Relaxed surfaces of C3Ta4Zn2 (P-3m1)

Miller indices refer to the conventional cell with roughly a = 3.1 Å, c = 13.8 Å. A slab's termination, or an adsorbate's site, needn't be the most stable one. Unless it was free, the lattice is the bulk crystal's, which may come from another functional.

A (01-13) slab (15 C, 20 Ta and 10 Zn atoms), relaxed in r2SCAN with the first 11 atoms held:
45
Lattice="3.1103 0 0 -1.5551 16.2442 0 0 0 25.124" pbc="T T F"
Ta 0 3.31 10.664
Ta 0 11.595 12.123
C 1.555 13.069 12.313
Zn 1.555 9.237 12.44
Ta 0 14.636 12.449
C 0 0 12.562
Ta 1.555 1.609 12.675
Zn 0 7.007 12.684
C 0 3.176 12.811
Ta 1.555 4.65 13.001
Ta 1.555 12.934 14.46
C 1.555 10.436 7.488
Ta 0 9.022 7.623
Zn 1.555 6.671 7.826
C 1.555 13.577 7.822
Ta 0 12.014 7.871
C 0 0.484 8.028
Zn 0 4.349 8.054
Ta 0 15.104 8.131
Ta 1.555 1.91 8.341
Ta 1.555 10.239 9.764
C 0 11.751 9.965
Ta 1.555 13.295 10.141
Zn 0 7.882 10.192
C 0 14.905 10.203
Ta 0 0.293 10.356
Zn 1.555 5.674 10.363
C 1.555 1.839 10.475
C 0 14.406 14.649
Zn 0 10.571 14.761
Ta 1.555 15.951 14.768
C 1.555 1.339 14.921
Zn 1.555 8.362 14.932
Ta 0 2.95 14.983
C 1.555 4.493 15.159
Ta 0 6.005 15.36
Ta 0 14.335 16.783
Ta 1.555 1.14 16.993
Zn 1.555 11.895 17.07
C 1.555 15.76 17.096
C 0 2.668 17.302
Ta 1.555 4.23 17.253
Zn 0 9.574 17.298
Ta 1.555 7.222 17.501
C 0 5.808 17.636

A (0001) slab (3 C, 4 Ta and 2 Zn atoms), relaxed in r2SCAN:
9
Lattice="3.1103 0 0 -1.5551 2.6936 0 0 0 26.9354" pbc="T T F"
Zn 1.555 0.898 7.519
Ta 0 0 9.649
C 0 1.796 10.838
Ta 1.555 0.898 12.124
C 0 0 13.468
Ta 0 1.796 14.812
C 1.555 0.898 16.097
Ta 0 0 17.286
Zn 0 1.796 19.417

A (01-12) slab (15 C, 20 Ta and 10 Zn atoms), relaxed in r2SCAN with the first 17 atoms held:
45
Lattice="3.1103 0 0 0 15.0864 0 0 0 27.3756" pbc="T T F"
Ta 0 2.534 11.532
C 1.555 4.061 11.91
Ta 0 5.488 12.325
Zn 1.555 7.865 12.378
Zn 0 10.107 12.482
Ta 1.555 12.484 12.534
C 0 13.911 12.95
Ta 1.555 0.352 13.327
C 0 1.924 13.688
Ta 1.555 3.495 14.048
C 0 5.022 14.426
Ta 1.555 6.449 14.841
Zn 0 8.827 14.894
Zn 1.555 11.068 14.998
Ta 0 13.446 15.05
C 1.555 14.873 15.466
Ta 0 1.314 15.843
Ta 1.555 10.701 7.69
C 0 12.11 7.782
Zn 0 8.487 7.951
Ta 1.555 13.584 8.408
C 0 0.037 8.59
Ta 1.555 1.486 9.127
C 0 3.093 9.265
Ta 1.555 4.435 9.812
Zn 0 6.862 9.945
Ta 0 11.516 10.002
Zn 1.555 9.143 10.113
C 1.555 12.982 10.429
Ta 0 14.481 10.842
C 1.555 0.96 11.151
C 1.555 2.887 16.224
Ta 0 4.453 16.533
C 1.555 5.952 16.947
Zn 1.555 9.791 17.262
Ta 0 7.418 17.374
Zn 0 12.072 17.431
Ta 1.555 14.499 17.564
C 0 0.754 18.111
Ta 1.555 2.361 18.248
C 0 3.81 18.786
Ta 1.555 5.349 18.968
Zn 0 10.447 19.424
C 0 6.824 19.594
Ta 1.555 8.233 19.685

A (03-32) slab (36 C, 48 Ta and 24 Zn atoms), relaxed in r2SCAN with the first 58 atoms held:
108
Lattice="3.1103 0 0 0 42.6171 0 0 0 29.0766" pbc="T T F"
Ta 0 18.444 11.829
C 1.555 26.142 11.754
Ta 1.555 39.173 11.903
C 0 31.475 11.979
Ta 0 1.783 12.142
Zn 1.555 8.577 12.182
C 0 14.66 12.312
Zn 1.555 20.743 12.442
Ta 0 27.537 12.481
C 0 40.461 12.644
Ta 1.555 32.764 12.72
Ta 0 10.875 12.794
C 1.555 3.177 12.87
Ta 1.555 16.102 13.033
Zn 0 22.896 13.072
C 1.555 28.979 13.202
Zn 0 35.062 13.332
Ta 1.555 41.856 13.372
C 1.555 12.163 13.535
Ta 0 4.466 13.611
Ta 1.555 25.194 13.685
C 0 17.497 13.76
Ta 0 30.421 13.924
Zn 1.555 37.215 13.963
C 0 0.681 14.093
Zn 1.555 6.764 14.223
Ta 0 13.558 14.262
C 0 26.482 14.426
Ta 1.555 18.785 14.501
Ta 0 39.513 14.575
C 1.555 31.816 14.651
Ta 1.555 2.123 14.814
Zn 0 8.917 14.854
C 1.555 15 14.984
Zn 0 21.083 15.114
Ta 1.555 27.877 15.153
C 1.555 40.802 15.316
Ta 0 33.104 15.392
C 0 3.518 15.542
Ta 1.555 11.215 15.466
Ta 0 16.442 15.705
Zn 1.555 23.236 15.744
C 0 29.319 15.874
Zn 1.555 35.402 16.004
Ta 0 42.196 16.044
C 0 12.504 16.207
Ta 1.555 4.806 16.283
C 1.555 17.837 16.432
Ta 0 25.535 16.357
Ta 1.555 30.762 16.596
Zn 0 37.556 16.635
C 1.555 1.021 16.765
Zn 0 7.104 16.895
Ta 1.555 13.898 16.934
C 1.555 26.823 17.098
Ta 0 19.125 17.173
Ta 1.555 39.854 17.247
C 0 32.156 17.323
Ta 0 10.276 7.756
C 1.555 11.633 8.069
Ta 1.555 24.638 8.562
C 0 25.971 8.923
Ta 0 12.927 9.042
Ta 0 38.928 9.49
C 1.555 14.391 9.597
Ta 1.555 27.249 9.917
C 1.555 40.257 9.861
Zn 0 8.287 10.063
Ta 1.555 10.571 10.102
Zn 0 20.724 10.303
Ta 0 15.67 10.471
Zn 1.555 22.658 10.457
C 0 28.713 10.476
Ta 0 41.565 10.82
C 0 11.884 10.877
C 1.555 17.197 11.023
Ta 0 24.909 10.96
Zn 1.555 35.014 11.175
C 1.555 0.442 11.325
Ta 1.555 29.974 11.365
Zn 0 36.941 11.351
Ta 1.555 13.228 11.633
Zn 0 6.554 11.978
Zn 1.555 9.127 17.099
Ta 0 2.453 17.444
Zn 1.555 21.357 17.725
Ta 0 28.325 17.711
C 0 15.239 17.752
Zn 0 23.284 17.902
Ta 1.555 33.389 18.117
C 0 41.102 18.054
C 1.555 3.797 18.2
Ta 1.555 16.733 18.257
Ta 1.555 0.011 18.605
C 1.555 29.585 18.6
Zn 0 35.64 18.619
Zn 1.555 37.575 18.773
Ta 0 5.111 18.975
Zn 1.555 7.394 19.014
C 0 18.041 19.215
Ta 0 31.049 19.159
C 0 1.29 19.479
Ta 1.555 19.37 19.587
Ta 1.555 2.754 20.034
C 1.555 32.327 20.154
Ta 0 33.66 20.515
C 0 4.048 21.008
Ta 1.555 5.405 21.32

A (02-21) slab (24 C, 32 Ta and 16 Zn atoms), relaxed in r2SCAN with the first 38 atoms held:
72
Lattice="3.1103 0 0 -1.5551 28.3119 0 0 0 28.9215" pbc="T T F"
Ta 1.555 13.122 11.683
Ta 0 1.675 11.875
Zn 1.555 8.465 12.128
Ta 0 18.338 12.087
C 1.555 26.035 12.253
C 0 14.54 12.45
C 1.555 3.046 12.646
Ta 0 10.742 12.813
Zn 1.555 20.616 12.771
Ta 0 27.406 13.024
Ta 1.555 15.959 13.216
Ta 0 4.311 13.427
Zn 0 22.749 13.469
C 1.555 12.007 13.594
C 0 0.513 13.79
C 0 17.33 13.987
Zn 1.555 6.588 14.112
Ta 1.555 25.026 14.153
Ta 0 13.378 14.365
Ta 1.555 1.931 14.557
Zn 0 8.721 14.81
Ta 1.555 18.595 14.768
C 0 26.291 14.935
C 1.555 14.797 15.131
C 0 3.302 15.328
Ta 1.555 10.999 15.494
Zn 0 20.872 15.452
Ta 1.555 27.662 15.705
Ta 0 16.215 15.897
Ta 1.555 4.567 16.109
Zn 1.555 23.005 16.15
C 0 12.263 16.275
C 1.555 0.769 16.472
C 1.555 17.587 16.668
Zn 0 6.845 16.793
Ta 0 25.283 16.835
Ta 1.555 13.634 17.046
Ta 0 2.188 17.238
Ta 0 10.294 7.746
C 1.555 11.639 8.099
Ta 1.555 24.67 9.001
Ta 0 12.906 9.111
C 0 25.985 9.42
C 1.555 14.353 9.716
Zn 0 8.234 9.998
Ta 1.555 10.516 10.101
Ta 1.555 27.232 10.456
Ta 0 15.606 10.64
Zn 0 20.674 10.646
Zn 1.555 22.608 10.821
C 0 11.798 10.915
C 1.555 0.382 11.015
C 1.555 17.113 11.24
Ta 0 24.843 11.407
Zn 0 6.45 11.863
Zn 1.555 8.859 17.059
Ta 0 18.778 17.514
C 1.555 26.508 17.681
C 0 14.927 17.906
C 1.555 3.511 18.006
Zn 1.555 21.013 18.101
Zn 0 22.947 18.276
Ta 0 28.015 18.282
Ta 1.555 16.389 18.465
Ta 0 4.793 18.82
Zn 1.555 7.075 18.924
C 0 0.956 19.206
C 0 17.636 19.501
Ta 1.555 2.403 19.811
Ta 1.555 18.951 19.921
C 0 3.67 20.822
Ta 1.555 5.016 21.175

A (03-31) slab (36 C, 48 Ta and 24 Zn atoms), relaxed in r2SCAN with the first 64 atoms held:
108
Lattice="3.1103 0 0 -1.5551 42.361 0 0 0 29.6475" pbc="T T F"
C 0 28.469 11.688
Ta 1.555 13.012 11.773
Ta 0 24.661 11.93
C 1.555 39.964 11.855
Zn 1.555 8.343 12.07
Zn 1.555 34.532 12.201
Ta 0 18.213 12.341
C 1.555 2.911 12.416
Ta 1.555 29.863 12.498
C 0 14.406 12.584
Ta 0 41.31 12.669
Ta 0 10.598 12.826
C 1.555 25.9 12.751
Zn 0 36.641 12.966
Zn 1.555 20.468 13.097
Ta 0 4.15 13.237
C 0 31.209 13.312
Ta 1.555 15.8 13.395
C 0 0.343 13.48
C 1.555 11.837 13.647
Ta 0 27.246 13.565
Ta 1.555 38.896 13.722
Zn 0 22.578 13.862
Zn 1.555 6.405 13.993
Ta 1.555 32.448 14.133
C 0 17.146 14.208
Ta 1.555 1.736 14.291
C 1.555 28.64 14.376
Ta 0 13.183 14.461
C 0 40.135 14.543
Ta 1.555 24.833 14.618
Zn 0 8.514 14.758
Zn 0 34.703 14.889
Ta 1.555 18.385 15.029
C 0 3.082 15.104
Ta 0 30.034 15.187
C 1.555 14.577 15.272
C 0 26.072 15.439
Ta 1.555 41.481 15.357
Ta 1.555 10.769 15.514
Zn 1.555 36.812 15.654
Zn 0 20.64 15.785
Ta 1.555 4.321 15.925
C 1.555 31.38 16.001
Ta 0 15.971 16.083
C 1.555 0.514 16.168
C 0 12.008 16.335
Ta 1.555 27.418 16.253
Ta 0 39.067 16.41
Zn 1.555 22.749 16.55
Zn 0 6.576 16.681
Ta 0 32.619 16.821
C 1.555 17.317 16.897
Ta 0 1.908 16.979
Ta 1.555 13.354 17.149
C 0 28.812 17.064
C 1.555 40.306 17.231
Ta 0 25.004 17.306
Zn 1.555 8.686 17.446
Zn 1.555 34.874 17.577
Ta 0 18.556 17.717
C 1.555 3.254 17.793
Ta 1.555 30.205 17.875
C 0 14.748 17.96
Ta 0 10.307 7.751
C 1.555 11.642 8.145
Ta 1.555 38.594 8.631
C 0 39.914 9.055
Ta 0 12.878 9.195
Ta 1.555 24.528 9.507
C 1.555 14.306 9.845
Zn 0 8.176 9.932
C 0 25.837 9.945
Ta 1.555 10.458 10.11
Ta 1.555 41.151 10.102
Zn 1.555 36.443 10.627
C 1.555 0.228 10.739
Ta 0 15.528 10.809
Zn 0 20.56 10.931
C 0 11.711 10.965
Ta 1.555 27.071 10.994
Ta 0 38.715 11.012
Zn 1.555 22.464 11.283
C 1.555 17.017 11.456
Ta 0 1.445 11.705
Zn 0 6.347 11.75
Zn 0 36.871 17.897
Ta 0 41.772 17.942
C 1.555 26.2 18.191
Zn 1.555 20.753 18.364
Ta 0 4.503 18.635
Ta 1.555 16.147 18.654
Zn 0 22.657 18.717
C 0 31.507 18.682
Ta 0 27.69 18.839
C 0 0.628 18.909
Zn 1.555 6.775 19.021
Ta 1.555 2.066 19.546
Ta 1.555 32.759 19.537
C 0 17.38 19.703
Zn 0 35.041 19.715
C 1.555 28.911 19.803
Ta 1.555 18.689 20.14
Ta 0 30.34 20.452
C 0 3.304 20.593
Ta 1.555 4.624 21.016
C 1.555 31.575 21.503
Ta 0 32.91 21.897

A (10-10) slab (12 C, 16 Ta and 8 Zn atoms), relaxed in r2SCAN with the first 18 atoms held:
36
Lattice="3.1103 0 0 0 14.0917 0 0 0 28.3679" pbc="T T F"
C 1.555 2.631 11.939
Zn 1.555 8.074 11.939
Ta 1.555 12.752 11.939
C 0 0 12.837
Ta 0 3.815 12.837
Ta 0 10.276 12.837
Ta 1.555 1.339 13.735
Zn 1.555 6.018 13.735
C 1.555 11.461 13.735
C 0 2.631 14.633
Zn 0 8.074 14.633
Ta 0 12.752 14.633
C 1.555 0 15.531
Ta 1.555 3.815 15.531
Ta 1.555 10.276 15.531
Ta 0 1.339 16.429
Zn 0 6.018 16.429
C 0 11.461 16.429
Ta 0 10.316 7.75
C 1.555 11.622 8.226
Ta 0 12.783 9.357
Zn 0 8.053 9.798
C 1.555 0.077 10.095
Ta 1.555 10.314 10.113
C 0 11.509 11.049
Ta 0 1.219 11.14
Zn 0 6.106 11.497
Zn 1.555 7.985 16.871
Ta 1.555 12.873 17.228
C 1.555 2.583 17.319
Ta 0 3.778 18.255
C 0 14.015 18.273
Zn 1.555 6.039 18.57
Ta 1.555 1.309 19.011
C 0 2.469 20.142
Ta 1.555 3.776 20.618

A (10-10) slab (18 C, 24 Ta and 12 Zn atoms), relaxed in r2SCAN with the first 18 atoms held:
54
Lattice="3.1103 0 0 0 14.0917 0 0 0 33.755" pbc="T T F"
C 0 2.631 14.633
Zn 0 8.074 14.633
Ta 0 12.752 14.633
C 1.555 0 15.531
Ta 1.555 3.815 15.531
Ta 1.555 10.276 15.531
Ta 0 1.339 16.429
Zn 0 6.018 16.429
C 0 11.461 16.429
C 1.555 2.631 17.326
Zn 1.555 8.074 17.326
Ta 1.555 12.752 17.326
C 0 0 18.224
Ta 0 3.815 18.224
Ta 0 10.276 18.224
Ta 1.555 1.339 19.122
Zn 1.555 6.018 19.122
C 1.555 11.461 19.122
Ta 0 10.221 7.816
C 1.555 11.541 8.255
Ta 0 12.743 9.362
Zn 0 8.012 9.999
C 1.555 0.033 10.067
Ta 1.555 10.267 10.168
C 0 11.53 11.05
Ta 0 1.178 11.105
Zn 0 6.135 11.668
C 1.555 2.605 11.828
Ta 1.555 12.762 11.979
Zn 1.555 8.145 12.229
C 0 0.012 12.827
Ta 0 3.697 12.761
Ta 0 10.332 12.825
Ta 1.555 1.328 13.786
Zn 1.555 5.943 13.821
C 1.555 11.475 13.75
Zn 0 8.149 19.934
C 0 2.617 20.005
Ta 0 12.763 19.969
Ta 1.555 3.76 20.93
C 1.555 14.079 20.928
Ta 1.555 10.395 20.994
Zn 0 5.947 21.526
Ta 0 1.329 21.776
C 0 11.487 21.927
Zn 1.555 7.957 22.087
C 1.555 2.562 22.705
Ta 1.555 12.914 22.65
Ta 0 3.824 23.587
C 0 14.058 23.688
Zn 1.555 6.08 23.756
Ta 1.555 1.349 24.393
C 0 2.551 25.5
Ta 1.555 3.87 25.939
